Relaxed point defects in Ba4Sb4Te11 (Pnnm)

Each is one defect in a periodic cell, named by the atoms that it adds and removes. Nearby atoms may have rearranged, and its site needn't be the most stable one. Unless it was free, the lattice is the bulk crystal's, which may come from another functional.

Ba in place of one Te atom (Ba17Sb16Te43, charge +2), relaxed in r2SCAN+rVV10:
76
Lattice="-9.6429 0 0 0 0 -9.7706 0 -29.6173 0" pbc="T T T"
Te -1.973 -22.525 -9.755
Sb -5.519 -16.689 -9.769
Te -8.561 -15.815 -9.761
Sb -0.699 -27.633 -9.724
Te -6.652 -21.865 -9.726
Sb -8.175 -19.483 -9.741
Sb -3.989 -12.897 -9.75
Te -6.302 -11.273 -9.7
Te -7.599 -7.088 -9.729
Sb -6.214 -4.684 -9.579
Ba -7.529 -0.375 -9.63
Te -8.241 -3.429 -7.801
Te -4.711 -14.814 -7.727
Te -1.837 -26.152 -7.637
Te -9.37 -9.851 -7.555
Te -0.278 -19.906 -7.549
Ba -1.394 -16.442 -7.363
Ba -0.749 -6.468 -7.392
Ba -5.381 -27.317 -7.269
Ba -8.874 -23.369 -7.32
Ba -3.948 -20.734 -7.285
Ba -8.021 -13.182 -7.338
Ba -5.484 -8.746 -7.303
Ba -3.132 -1.901 -7.261
Te -5.123 -23.955 -7.098
Te -4.574 -5.146 -7.065
Te -6.443 -18.237 -6.956
Te -3.101 -11.402 -6.874
Te -9.617 -0.065 -6.844
Sb -6.547 -4.759 -5.084
Te -5.788 -0.851 -5.124
Sb -0.509 -27.595 -4.999
Te -7.861 -26.005 -4.989
Te -0.962 -13.813 -4.991
Te -7.839 -7.218 -4.965
Te -3.46 -28.875 -4.89
Sb -3.484 -24.737 -4.896
Sb -8.318 -19.33 -4.871
Te -2.729 -18.476 -4.884
Sb -5.061 -16.885 -4.902
Te -6.792 -11.035 -4.876
Te -2.801 -7.793 -4.855
Te -1.801 -22.533 -4.824
Te -6.897 -21.739 -4.821
Te -8.542 -15.687 -4.771
Sb -4.526 -12.701 -4.831
Sb -1.314 -10.21 -4.821
Te -1.342 -3.718 -4.787
Sb -8.792 -1.917 -4.694
Te -9.636 -29.553 -2.831
Te -6.457 -18.184 -2.831
Te -3.196 -11.302 -2.775
Te -4.888 -5.007 -2.818
Ba -5.58 -27.429 -2.623
Te -5.135 -24.056 -2.625
Ba -3.347 -1.897 -2.636
Ba -5.562 -8.637 -2.486
Ba -8.914 -23.426 -2.353
Ba -4 -20.767 -2.444
Ba -1.434 -16.387 -2.42
Ba -8.041 -13.122 -2.388
Ba -0.623 -6.432 -2.444
Te -0.233 -19.887 -2.192
Te -9.22 -9.778 -2.201
Te -1.931 -26.255 -2.074
Te -4.765 -14.791 -2.018
Te -7.936 -3.46 -2.01
Sb -0.306 -2.605 -0.187
Sb -3.564 -24.794 -0.067
Te -3.185 -18.277 -0.051
Sb -1.348 -10.32 -0.068
Te -2.931 -7.981 -0.053
Te -2.397 -4.333 -0.121
Te -4.23 -29.417 -0.042
Te -7.801 -26.328 -0.031
Te -0.908 -13.772 -0.007

Ba in place of one Te atom (Ba17Sb16Te43, charge +4), loosely relaxed in r2SCAN+rVV10:
76
Lattice="-9.6429 0 0 0 0 -9.7706 0 -29.6173 0" pbc="T T T"
Te -3.779 -28.752 -9.746
Sb -0.186 -27.467 -9.694
Te -7.613 -25.771 -9.732
Te -6.666 -21.922 -9.697
Sb -8.17 -19.521 -9.71
Te -8.682 -15.819 -9.722
Te -6.4 -11.288 -9.651
Te -1.679 -3.584 -9.722
Sb -4.092 -12.947 -9.613
Te -7.635 -6.791 -9.561
Te -1.72 -26.132 -7.721
Te -4.914 -14.888 -7.713
Te -0.347 -19.896 -7.571
Te -9.417 -9.672 -7.595
Ba -7.552 -3.179 -7.536
Ba -1.579 -16.493 -7.368
Ba -6.238 -27.831 -7.286
Ba -8.956 -23.307 -7.318
Ba -4.095 -20.983 -7.28
Ba -8.223 -13.181 -7.34
Ba -5.576 -8.689 -7.298
Ba -1.033 -6.44 -7.348
Ba -3.171 -1.623 -7.242
Te -4.54 -4.961 -7.077
Te -4.986 -24.516 -7.042
Te -6.454 -18.251 -6.918
Te -3.185 -11.334 -6.925
Te -9.498 -0.105 -6.925
Sb -0.804 -27.483 -5.305
Sb -8.333 -19.41 -4.961
Te -7.793 -7.027 -4.985
Te -8.134 -25.963 -4.949
Te -6.874 -21.823 -4.872
Te -2.77 -18.643 -4.879
Te -8.644 -15.738 -4.85
Te -1.094 -13.897 -4.901
Sb -4.632 -12.685 -4.937
Te -6.925 -11.044 -4.891
Te -1.411 -3.691 -4.91
Te -5.849 -1.016 -4.949
Te -3.781 -28.662 -4.82
Sb -3.267 -24.885 -4.838
Te -1.875 -22.498 -4.8
Sb -5.038 -16.98 -4.832
Sb -1.392 -10.285 -4.779
Te -2.88 -7.843 -4.834
Sb -6.187 -4.782 -4.764
Sb -8.914 -1.878 -4.589
Te -6.544 -18.24 -2.832
Te -3.249 -11.389 -2.82
Te -0.198 -29.525 -2.716
Te -5.16 -24.493 -2.737
Te -4.377 -5.526 -2.685
Ba -6.333 -27.864 -2.466
Ba -4.17 -20.927 -2.452
Ba -3.346 -1.767 -2.488
Ba -8.953 -23.288 -2.354
Ba -1.526 -16.48 -2.406
Ba -8.146 -13.192 -2.38
Ba -5.713 -8.86 -2.424
Ba -0.663 -6.378 -2.413
Te -0.23 -19.868 -2.165
Te -9.342 -9.774 -2.19
Te -7.94 -3.593 -2.199
Te -1.587 -26.211 -2.016
Te -4.815 -14.746 -2.018
Sb -9.254 -1.744 -0.518
Sb -5.901 -4.695 -0.4
Sb -3.559 -24.913 -0.235
Te -3.345 -18.364 -0.064
Sb -5.643 -16.721 -0.129
Te -3.055 -7.736 -0.096
Te -5.861 -0.996 -0.131
Te -2.084 -22.573 -0.019
Te -1.056 -13.793 -0.026
Sb -1.468 -10.133 -0.019

Ba in place of one Te atom (Ba17Sb16Te43, charge -2), loosely relaxed in r2SCAN+rVV10:
76
Lattice="-9.6429 0 0 0 0 -9.7706 0 -29.6173 0" pbc="T T T"
Sb -0.262 -27.537 -9.757
Te -8.63 -15.838 -9.767
Te -6.603 -21.781 -9.707
Sb -8.135 -19.398 -9.684
Sb -5.577 -16.704 -9.72
Te -6.44 -11.259 -9.704
Te -7.715 -7.04 -9.716
Ba -6.776 -1.484 -8.955
Te -1.64 -26.121 -7.744
Te -4.734 -14.784 -7.738
Te -9.533 -9.836 -7.568
Te -8.672 -3.723 -7.573
Te -0.27 -19.865 -7.543
Ba -1.467 -16.473 -7.39
Ba -8.838 -23.41 -7.341
Ba -3.923 -20.92 -7.282
Ba -8.093 -13.169 -7.344
Ba -5.648 -8.637 -7.319
Ba -1.049 -6.463 -7.332
Ba -2.739 -1.684 -7.258
Ba -5.851 -27.569 -7.155
Te -4.614 -5.185 -7.174
Te -4.89 -24.261 -7.07
Te -6.358 -18.275 -6.993
Te -9.36 -29.405 -6.913
Te -3.227 -11.405 -6.867
Te -5.764 -1.458 -5.458
Sb -6.62 -4.559 -5.25
Te -1.045 -13.842 -5.024
Te -7.969 -7.178 -4.997
Te -3.476 -28.587 -4.858
Te -7.873 -25.837 -4.927
Te -6.781 -21.727 -4.899
Sb -8.268 -19.364 -4.878
Te -2.738 -18.513 -4.87
Sb -5.03 -16.87 -4.935
Te -6.907 -11 -4.897
Sb -8.807 -2.121 -4.904
Sb -3.217 -24.845 -4.796
Te -1.713 -22.428 -4.822
Sb -4.65 -12.697 -4.817
Sb -1.406 -10.188 -4.838
Te -2.954 -7.843 -4.785
Sb -0.555 -27.657 -4.708
Te -8.599 -15.7 -4.746
Te -1.624 -3.76 -4.717
Te -6.419 -18.184 -2.87
Te -4.961 -4.981 -2.94
Te -9.296 -29.584 -2.771
Te -3.361 -11.253 -2.756
Te -5.017 -24.332 -2.674
Ba -3.426 -1.744 -2.696
Ba -6.061 -27.706 -2.631
Ba -4.018 -20.936 -2.456
Ba -5.755 -8.515 -2.493
Ba -0.698 -6.284 -2.452
Ba -8.773 -23.36 -2.391
Ba -1.513 -16.388 -2.402
Ba -8.126 -13.086 -2.392
Te -0.152 -19.798 -2.2
Te -9.351 -9.737 -2.232
Te -1.514 -26.032 -2.073
Te -4.864 -14.809 -2.03
Te -8.025 -3.412 -2.026
Te -2.431 -4.157 -0.18
Sb -0.277 -2.378 -0.172
Te -3.227 -18.317 -0.062
Sb -4.079 -12.846 -0.052
Sb -1.493 -10.31 -0.122
Te -3.094 -7.933 -0.094
Te -4.137 -29.226 -0.045
Te -7.576 -25.916 -0.002
Sb -3.349 -24.909 -0.001
Te -1.921 -22.498 -0.021
Te -0.963 -13.661 -0.011
Sb -5.838 -4.934 -0.033

Ba in place of one Te atom (Ba17Sb16Te43, charge +1, atomic moments summing to 0.5 μB), loosely relaxed in r2SCAN+rVV10:
76
Lattice="-9.6429 0 0 0 0 -9.7706 0 -29.6173 0" pbc="T T T"
Sb -5.519 -16.699 -9.767
Te -8.573 -15.825 -9.761
Te -7.596 -7.092 -9.752
Sb -0.677 -27.631 -9.738
Te -1.976 -22.537 -9.742
Te -6.671 -21.846 -9.722
Sb -8.191 -19.467 -9.734
Sb -3.994 -12.887 -9.746
Te -6.307 -11.262 -9.699
Sb -6.205 -4.684 -9.6
Ba -7.497 -0.351 -9.598
Te -8.203 -3.452 -7.81
Te -4.713 -14.816 -7.727
Te -1.828 -26.158 -7.605
Te -9.379 -9.849 -7.558
Te -0.28 -19.92 -7.54
Ba -1.396 -16.456 -7.357
Ba -0.742 -6.433 -7.401
Ba -8.873 -23.431 -7.306
Ba -3.942 -20.76 -7.274
Ba -8.019 -13.179 -7.336
Ba -5.504 -8.708 -7.319
Ba -5.407 -27.329 -7.242
Ba -3.155 -1.883 -7.24
Te -5.126 -23.955 -7.127
Te -4.557 -5.158 -7.099
Te -6.437 -18.245 -6.957
Te -3.115 -11.395 -6.879
Te -0.016 -0.113 -6.891
Sb -6.521 -4.728 -5.09
Te -5.824 -0.879 -5.088
Sb -0.523 -27.638 -5.01
Te -0.965 -13.813 -4.994
Te -7.837 -7.194 -4.974
Te -3.469 -28.86 -4.866
Te -7.882 -25.994 -4.941
Sb -3.475 -24.732 -4.914
Sb -8.32 -19.344 -4.864
Te -2.743 -18.475 -4.877
Sb -5.071 -16.88 -4.903
Te -6.793 -11.024 -4.885
Te -2.791 -7.798 -4.862
Te -1.777 -22.531 -4.822
Te -6.894 -21.74 -4.817
Te -8.546 -15.688 -4.769
Sb -4.533 -12.698 -4.834
Sb -1.313 -10.209 -4.828
Te -1.343 -3.738 -4.831
Sb -8.803 -1.893 -4.688
Te -0.031 -29.55 -2.76
Te -6.451 -18.19 -2.828
Te -3.208 -11.297 -2.776
Te -4.849 -5.053 -2.835
Ba -5.592 -27.444 -2.606
Te -5.128 -24.085 -2.597
Ba -3.336 -1.92 -2.644
Ba -5.566 -8.612 -2.503
Ba -0.624 -6.376 -2.451
Ba -8.889 -23.457 -2.364
Ba -4.002 -20.805 -2.444
Ba -1.441 -16.393 -2.422
Ba -8.038 -13.108 -2.392
Te -0.239 -19.889 -2.195
Te -9.233 -9.765 -2.207
Te -1.905 -26.23 -2.097
Te -4.769 -14.789 -2.012
Te -7.929 -3.445 -2.032
Sb -0.293 -2.556 -0.204
Sb -3.561 -24.817 -0.066
Te -3.182 -18.284 -0.05
Sb -1.358 -10.311 -0.075
Te -2.926 -7.963 -0.06
Te -2.378 -4.31 -0.109
Te -4.205 -29.419 -0.04
Te -7.78 -26.315 -0.011
Te -0.901 -13.758 -0.01

Ba in place of one Te atom (Ba17Sb16Te43, charge +3, atomic moments summing to 0.5 μB), relaxed in r2SCAN+rVV10:
76
Lattice="-9.6429 0 0 0 0 -9.7706 0 -29.6173 0" pbc="T T T"
Te -7.589 -25.783 -9.764
Te -3.768 -28.793 -9.726
Sb -0.186 -27.458 -9.709
Te -6.691 -21.896 -9.719
Sb -8.197 -19.507 -9.73
Te -8.683 -15.815 -9.725
Te -6.403 -11.27 -9.659
Te -1.752 -3.697 -9.659
Sb -4.1 -12.943 -9.634
Te -7.631 -6.777 -9.568
Te -1.695 -26.15 -7.723
Te -4.909 -14.877 -7.72
Te -0.357 -19.905 -7.576
Te -9.398 -9.681 -7.588
Ba -7.583 -3.158 -7.48
Ba -1.572 -16.509 -7.363
Ba -6.231 -27.843 -7.304
Ba -8.936 -23.317 -7.329
Ba -4.098 -20.992 -7.273
Ba -8.216 -13.177 -7.335
Ba -5.571 -8.681 -7.298
Ba -1.039 -6.448 -7.332
Ba -3.163 -1.632 -7.241
Te -5.015 -24.513 -7.088
Te -4.574 -4.959 -7.054
Te -9.517 -0.124 -6.988
Te -6.446 -18.28 -6.948
Te -3.186 -11.325 -6.927
Sb -0.755 -27.558 -5.26
Te -8.103 -25.983 -4.965
Sb -8.335 -19.416 -4.971
Te -7.796 -7.024 -4.986
Sb -3.306 -24.903 -4.874
Te -6.88 -21.828 -4.866
Te -2.786 -18.651 -4.881
Sb -5.053 -16.985 -4.862
Te -1.094 -13.889 -4.924
Sb -4.619 -12.674 -4.929
Te -6.915 -11.032 -4.888
Te -1.401 -3.651 -4.894
Te -5.821 -1.026 -4.926
Te -3.76 -28.661 -4.833
Te -1.872 -22.53 -4.817
Te -8.641 -15.732 -4.825
Sb -1.395 -10.268 -4.794
Te -2.875 -7.838 -4.826
Sb -6.194 -4.778 -4.734
Sb -8.909 -1.821 -4.557
Te -0.158 -29.422 -2.795
Te -6.526 -18.25 -2.841
Te -3.251 -11.356 -2.815
Te -5.147 -24.507 -2.723
Te -4.362 -5.43 -2.66
Ba -6.329 -27.857 -2.5
Ba -3.258 -1.734 -2.46
Ba -8.948 -23.315 -2.366
Ba -4.155 -20.956 -2.447
Ba -1.534 -16.489 -2.412
Ba -8.162 -13.166 -2.381
Ba -5.695 -8.807 -2.43
Ba -0.669 -6.333 -2.393
Te -0.25 -19.88 -2.184
Te -9.338 -9.743 -2.204
Te -7.972 -3.544 -2.174
Te -1.575 -26.211 -2.06
Te -4.826 -14.746 -2.022
Sb -5.917 -4.661 -0.395
Sb -9.344 -1.817 -0.427
Sb -3.551 -24.973 -0.198
Te -3.342 -18.373 -0.059
Sb -5.642 -16.73 -0.126
Te -3.042 -7.772 -0.095
Te -5.913 -0.974 -0.083
Te -2.079 -22.617 -0.027
Te -1.058 -13.794 -0.021
Sb -1.447 -10.15 -0.023

Sb in place of one Ba atom (Ba15Sb17Te44, charge +1), relaxed in r2SCAN+rVV10:
76
Lattice="-9.6429 0 0 0 0 -9.7706 0 -29.6173 0" pbc="T T T"
Te -7.591 -25.778 -9.769
Te -3.271 -18.401 -9.766
Te -2.815 -7.898 -9.756
Te -6.712 -21.835 -9.722
Sb -8.227 -19.476 -9.713
Te -8.62 -15.791 -9.724
Te -7.609 -7.038 -9.704
Sb -6.19 -4.601 -9.685
Te -2.07 -3.834 -9.748
Te -3.771 -28.7 -9.644
Te -0.804 -13.62 -9.643
Sb -4.067 -12.929 -9.597
Te -6.429 -11.35 -9.515
Te -1.665 -26.163 -7.739
Te -4.708 -14.912 -7.681
Te -8.031 -3.422 -7.673
Te -0.359 -19.968 -7.559
Te -9.399 -9.912 -7.643
Sb -8.481 -12.593 -7.4
Ba -6.339 -27.941 -7.299
Ba -8.939 -23.419 -7.337
Ba -1.381 -16.556 -7.316
Ba -5.495 -8.594 -7.288
Ba -0.725 -6.105 -7.325
Ba -3.327 -1.689 -7.259
Ba -4.109 -21.067 -7.248
Te -5.047 -24.554 -7.085
Te -4.472 -5.107 -7.101
Te -6.444 -18.315 -6.982
Te -3.124 -11.316 -6.944
Te -0.013 -0.039 -6.904
Te -0.77 -13.664 -5.276
Sb -4.515 -12.844 -5.081
Te -6.859 -11.266 -5.113
Sb -0.778 -27.682 -4.968
Te -8.12 -26.045 -4.952
Sb -8.335 -19.456 -4.962
Sb -6.269 -4.699 -4.951
Te -3.82 -28.605 -4.851
Te -6.877 -21.839 -4.876
Te -2.851 -18.573 -4.857
Sb -5.13 -16.916 -4.92
Te -2.752 -7.743 -4.863
Te -7.758 -7.106 -4.917
Te -5.838 -1.001 -4.893
Sb -3.367 -24.916 -4.831
Te -1.877 -22.534 -4.83
Te -1.538 -3.544 -4.771
Sb -8.892 -1.872 -4.79
Sb -1.413 -10.195 -4.716
Te -8.628 -15.717 -4.582
Te -6.569 -18.181 -2.867
Te -3.398 -11.296 -2.881
Te -0.025 -29.553 -2.844
Te -5.162 -24.499 -2.678
Te -4.606 -5.028 -2.676
Ba -6.33 -27.887 -2.483
Ba -8.919 -23.384 -2.38
Ba -4.158 -20.979 -2.431
Ba -5.521 -8.457 -2.446
Ba -0.681 -6.197 -2.39
Ba -3.312 -1.613 -2.443
Ba -1.524 -16.547 -2.324
Ba -7.992 -13.145 -2.348
Te -9.213 -9.736 -2.296
Te -0.251 -19.894 -2.204
Te -1.596 -26.131 -2.085
Te -4.733 -14.8 -1.977
Te -7.984 -3.457 -2.016
Sb -1.396 -10.323 -0.257
Sb -3.5 -25.007 -0.072
Te -5.873 -0.913 -0.096
Sb -0.215 -27.442 0
Te -2.074 -22.596 -0.005
Sb -5.563 -16.754 -0.023
Sb -9.446 -2.159 -0.01

Sb in place of one Ba atom (Ba15Sb17Te44, charge +3), loosely relaxed in r2SCAN+rVV10:
76
Lattice="-9.6429 0 0 0 0 -9.7706 0 -29.6173 0" pbc="T T T"
Te -7.896 -25.811 -9.753
Te -8.584 -15.859 -9.754
Sb -1.464 -10.133 -9.767
Te -2 -22.648 -9.687
Sb -8.326 -19.381 -9.685
Sb -4.003 -12.931 -9.674
Te -6.296 -11.277 -9.695
Te -3.735 -28.564 -9.555
Te -6.697 -21.766 -9.613
Sb -6.023 -4.709 -9.601
Sb -9.359 -2.047 -9.528
Te -2.272 -26.654 -7.981
Te -4.768 -14.901 -7.718
Te -8.007 -3.553 -7.564
Te -0.265 -20.292 -7.517
Te -9.401 -9.786 -7.542
Ba -1.431 -16.515 -7.371
Ba -0.714 -6.334 -7.357
Ba -6.529 -27.942 -7.281
Sb -7.946 -23.001 -7.306
Ba -3.964 -20.967 -7.28
Ba -8.078 -13.165 -7.333
Ba -5.567 -8.71 -7.313
Ba -3.377 -1.856 -7.285
Te -5.311 -24.513 -7.217
Te -6.415 -18.305 -6.974
Te -4.459 -5.217 -6.991
Te -0.175 -29.535 -6.941
Te -3.144 -11.44 -6.88
Sb -8.858 -1.881 -5.072
Te -8.184 -25.989 -4.973
Te -6.904 -21.738 -4.97
Sb -8.365 -19.266 -4.982
Te -1.015 -13.932 -4.999
Te -3.861 -28.568 -4.903
Te -1.902 -22.655 -4.927
Te -2.727 -18.582 -4.914
Te -6.87 -10.983 -4.859
Te -2.775 -7.861 -4.886
Te -7.764 -7.028 -4.861
Sb -6.269 -4.67 -4.888
Te -5.812 -0.998 -4.902
Sb -0.772 -27.674 -4.798
Sb -3.584 -24.85 -4.841
Sb -5.057 -17.006 -4.844
Te -8.54 -15.749 -4.78
Sb -4.617 -12.671 -4.834
Sb -1.315 -10.265 -4.766
Te -1.453 -3.568 -4.8
Te -9.522 -29.595 -2.871
Te -6.411 -18.492 -2.855
Te -3.222 -11.352 -2.767
Te -5.315 -24.198 -2.719
Te -4.56 -4.997 -2.606
Ba -6.321 -27.75 -2.503
Ba -5.531 -8.61 -2.486
Ba -0.759 -6.341 -2.456
Ba -3.181 -1.643 -2.503
Ba -9.018 -23.354 -2.38
Ba -3.757 -20.914 -2.431
Ba -1.481 -16.441 -2.418
Ba -8.097 -13.11 -2.384
Te -1.791 -25.986 -2.234
Te -0.241 -19.882 -2.232
Te -9.309 -9.737 -2.154
Te -4.785 -14.819 -2.019
Te -7.498 -2.874 -1.75
Sb -3.641 -24.835 -0.286
Sb -0.441 -27.508 -0.239
Te -5.973 -0.982 -0.207
Te -1.849 -3.825 -0.059
Te -3.201 -18.376 -0.026
Sb -5.517 -16.733 -0.034
Te -0.957 -13.838 -0.002
Te -2.967 -7.739 -0.012
Te -7.616 -6.974 -0.049

Sb in place of one Ba atom (Ba15Sb17Te44, charge -1), loosely relaxed in r2SCAN+rVV10:
76
Lattice="-9.6429 0 0 0 0 -9.7706 0 -29.6173 0" pbc="T T T"
Te -7.624 -25.818 -9.76
Te -6.652 -21.893 -9.735
Sb -8.22 -19.418 -9.712
Sb -5.596 -16.753 -9.717
Te -0.819 -13.312 -9.704
Te -2.962 -7.707 -9.722
Te -7.627 -7.04 -9.71
Sb -6.152 -4.648 -9.706
Te -1.997 -3.773 -9.743
Sb -9.365 -2.099 -9.71
Te -3.776 -28.691 -9.602
Sb -4.081 -12.897 -9.552
Te -6.46 -11.297 -9.544
Te -1.658 -26.189 -7.751
Te -9.453 -9.895 -7.658
Te -0.343 -19.945 -7.553
Te -4.753 -14.871 -7.623
Sb -8.537 -12.596 -7.553
Te -8.028 -3.488 -7.629
Ba -8.926 -23.402 -7.351
Ba -1.38 -16.529 -7.42
Ba -6.364 -27.958 -7.3
Ba -4.069 -21.061 -7.303
Ba -5.506 -8.602 -7.299
Ba -0.767 -6.155 -7.337
Ba -3.348 -1.724 -7.256
Te -5.04 -24.565 -7.095
Te -4.492 -5.147 -7.077
Te -6.407 -18.374 -7.028
Te -3.136 -11.295 -6.907
Te -0.052 -0.011 -6.9
Te -0.782 -13.664 -5.382
Sb -4.564 -12.794 -5.057
Sb -5.122 -16.943 -4.96
Te -6.859 -11.169 -5.009
Te -3.817 -28.604 -4.861
Sb -0.766 -27.683 -4.87
Te -8.102 -26.052 -4.944
Te -6.851 -21.849 -4.891
Sb -8.318 -19.457 -4.924
Te -2.815 -18.567 -4.91
Te -7.761 -7.07 -4.886
Sb -6.278 -4.658 -4.924
Sb -8.896 -1.91 -4.86
Te -5.84 -1.001 -4.873
Sb -3.368 -24.958 -4.822
Te -1.884 -22.575 -4.83
Te -2.754 -7.746 -4.827
Te -1.549 -3.566 -4.787
Sb -1.387 -10.192 -4.67
Te -8.642 -15.723 -4.636
Te -6.538 -18.185 -2.882
Te -9.612 -29.597 -2.827
Te -3.302 -11.337 -2.807
Te -5.145 -24.47 -2.668
Te -4.612 -5.054 -2.645
Ba -6.312 -27.874 -2.48
Ba -8.878 -23.359 -2.379
Ba -4.132 -20.982 -2.431
Ba -1.537 -16.519 -2.352
Ba -5.552 -8.523 -2.429
Ba -0.711 -6.202 -2.356
Ba -3.289 -1.636 -2.436
Ba -7.973 -13.217 -2.32
Te -9.228 -9.747 -2.255
Te -0.214 -19.904 -2.247
Te -1.592 -26.108 -2.111
Te -7.981 -3.437 -1.99
Te -4.752 -14.779 -1.934
Sb -1.494 -10.337 -0.262
Te -5.869 -0.916 -0.141
Sb -0.252 -27.49 -0.04
Sb -3.505 -24.989 -0.041
Te -2.031 -22.612 -0.012
Te -3.222 -18.432 -0.04
Te -8.629 -16.076 -0.037

Sb in place of one Te atom (Ba16Sb17Te43, charge +1), relaxed in r2SCAN+rVV10:
76
Lattice="-9.6429 0 0 0 0 -9.7706 0 -29.6173 0" pbc="T T T"
Te -7.68 -25.833 -9.765
Te -1.028 -13.801 -9.756
Te -6.727 -21.883 -9.732
Sb -8.218 -19.496 -9.728
Te -8.657 -15.82 -9.73
Sb -4.074 -12.914 -9.718
Te -6.37 -11.257 -9.655
Sb -6.015 -4.677 -9.686
Te -3.94 -28.876 -9.555
Te -7.659 -6.925 -9.596
Te -1.875 -3.836 -9.587
Sb -7.307 -2.559 -8.074
Te -1.805 -26.292 -7.816
Te -4.823 -14.843 -7.726
Te -0.368 -19.922 -7.577
Te -9.43 -9.794 -7.545
Ba -9.007 -23.381 -7.376
Ba -1.519 -16.524 -7.357
Ba -4.122 -21.038 -7.297
Ba -8.138 -13.181 -7.306
Ba -5.536 -8.65 -7.259
Ba -0.801 -6.381 -7.276
Ba -6.336 -27.862 -7.217
Te -5.061 -24.511 -7.127
Te -4.465 -5.101 -7.14
Ba -3.15 -1.725 -7.14
Te -6.458 -18.295 -6.972
Te -9.488 -0.074 -6.967
Te -3.185 -11.38 -6.872
Sb -0.744 -27.683 -5.112
Te -8.155 -25.961 -4.963
Te -1.074 -13.888 -4.972
Sb -6.265 -4.693 -4.966
Sb -3.372 -24.909 -4.888
Te -1.898 -22.532 -4.863
Te -6.925 -21.832 -4.901
Sb -8.35 -19.414 -4.948
Te -2.812 -18.616 -4.883
Sb -5.085 -16.956 -4.899
Te -7.753 -7.065 -4.9
Te -3.729 -28.623 -4.767
Sb -4.613 -12.665 -4.822
Te -6.882 -10.997 -4.839
Sb -1.359 -10.24 -4.816
Te -2.82 -7.828 -4.817
Te -1.406 -3.675 -4.827
Te -5.733 -1.021 -4.825
Te -8.624 -15.729 -4.726
Sb -8.768 -1.967 -4.688
Te -9.627 -29.497 -2.94
Te -6.527 -18.238 -2.861
Te -3.259 -11.298 -2.754
Te -4.562 -5.093 -2.781
Te -5.177 -24.441 -2.736
Ba -6.323 -27.757 -2.533
Ba -4.163 -20.978 -2.464
Ba -8.978 -23.382 -2.392
Ba -1.542 -16.475 -2.401
Ba -8.164 -13.107 -2.356
Ba -5.63 -8.572 -2.413
Ba -0.727 -6.285 -2.387
Ba -3.109 -1.75 -2.435
Te -0.27 -19.85 -2.202
Te -9.305 -9.706 -2.172
Te -7.94 -3.541 -2.159
Te -1.669 -26.203 -2.119
Te -4.866 -14.783 -2.008
Te -6.003 -1.079 -0.476
Sb -9.399 -2.055 -0.255
Sb -3.552 -24.988 -0.153
Te -3.32 -18.372 -0.052
Sb -0.279 -27.53 -0.049
Te -2.104 -22.605 -0.024
Sb -5.615 -16.725 -0.023
Sb -1.462 -10.163 -0.041
Te -2.967 -7.77 -0.001

Sb in place of one Te atom (Ba16Sb17Te43, charge -1), relaxed in r2SCAN+rVV10:
76
Lattice="-9.6429 0 0 0 0 -9.7706 0 -29.6173 0" pbc="T T T"
Sb -3.443 -24.994 -9.764
Te -8.634 -15.815 -9.752
Te -2.036 -22.56 -9.748
Te -6.694 -21.859 -9.734
Sb -8.187 -19.48 -9.721
Sb -4.072 -12.89 -9.701
Te -6.369 -11.236 -9.665
Te -7.606 -6.948 -9.669
Sb -9.522 -2.185 -9.71
Te -3.725 -28.732 -9.628
Sb -6.197 -4.466 -9.539
Te -1.611 -26.18 -7.796
Te -4.814 -14.85 -7.735
Sb -8.337 -3.745 -7.656
Te -0.318 -19.912 -7.556
Te -9.489 -9.825 -7.552
Ba -8.922 -23.462 -7.356
Ba -1.504 -16.527 -7.379
Ba -6.293 -27.961 -7.331
Ba -4.095 -21.061 -7.267
Ba -8.137 -13.153 -7.339
Ba -5.56 -8.553 -7.271
Ba -0.909 -6.402 -7.327
Ba -3.237 -1.734 -7.279
Te -5.087 -24.521 -7.115
Te -4.477 -5.088 -7.05
Te -9.637 -29.502 -6.976
Te -6.416 -18.286 -6.969
Te -3.208 -11.34 -6.868
Sb -8.674 -1.966 -5.273
Te -8.033 -26.019 -4.968
Te -1.078 -13.884 -4.997
Sb -6.331 -4.667 -4.972
Te -3.681 -28.601 -4.93
Sb -3.392 -24.957 -4.881
Te -1.863 -22.575 -4.874
Te -6.891 -21.807 -4.897
Sb -8.314 -19.402 -4.946
Te -2.78 -18.622 -4.89
Sb -5.047 -16.955 -4.89
Sb -4.662 -12.651 -4.859
Te -6.911 -10.964 -4.88
Te -7.813 -7.073 -4.917
Te -1.364 -3.556 -4.864
Te -5.751 -0.985 -4.923
Sb -0.645 -27.725 -4.776
Te -8.608 -15.708 -4.755
Sb -1.389 -10.203 -4.765
Te -2.827 -7.792 -4.744
Te -9.421 -29.604 -2.873
Te -6.464 -18.259 -2.85
Te -3.337 -11.29 -2.765
Te -5.138 -24.47 -2.7
Te -4.658 -4.959 -2.728
Ba -6.215 -27.894 -2.545
Ba -4.095 -21.049 -2.461
Ba -3.164 -1.651 -2.496
Ba -8.884 -23.403 -2.407
Ba -1.521 -16.472 -2.417
Ba -8.144 -13.068 -2.379
Ba -5.641 -8.451 -2.448
Ba -0.651 -6.138 -2.391
Te -0.223 -19.875 -2.2
Te -9.313 -9.686 -2.178
Te -1.647 -26.032 -2.135
Te -4.833 -14.767 -2.016
Te -7.951 -3.363 -1.948
Sb -0.287 -27.532 -0.19
Te -5.839 -0.941 -0.194
Te -7.63 -25.889 -0.07
Te -3.285 -18.38 -0.068
Sb -5.579 -16.728 -0.06
Sb -1.491 -10.181 -0.083
Te -2.986 -7.806 -0.064
Te -1.023 -13.81 -0.022
Te -2.138 -3.906 -0.022
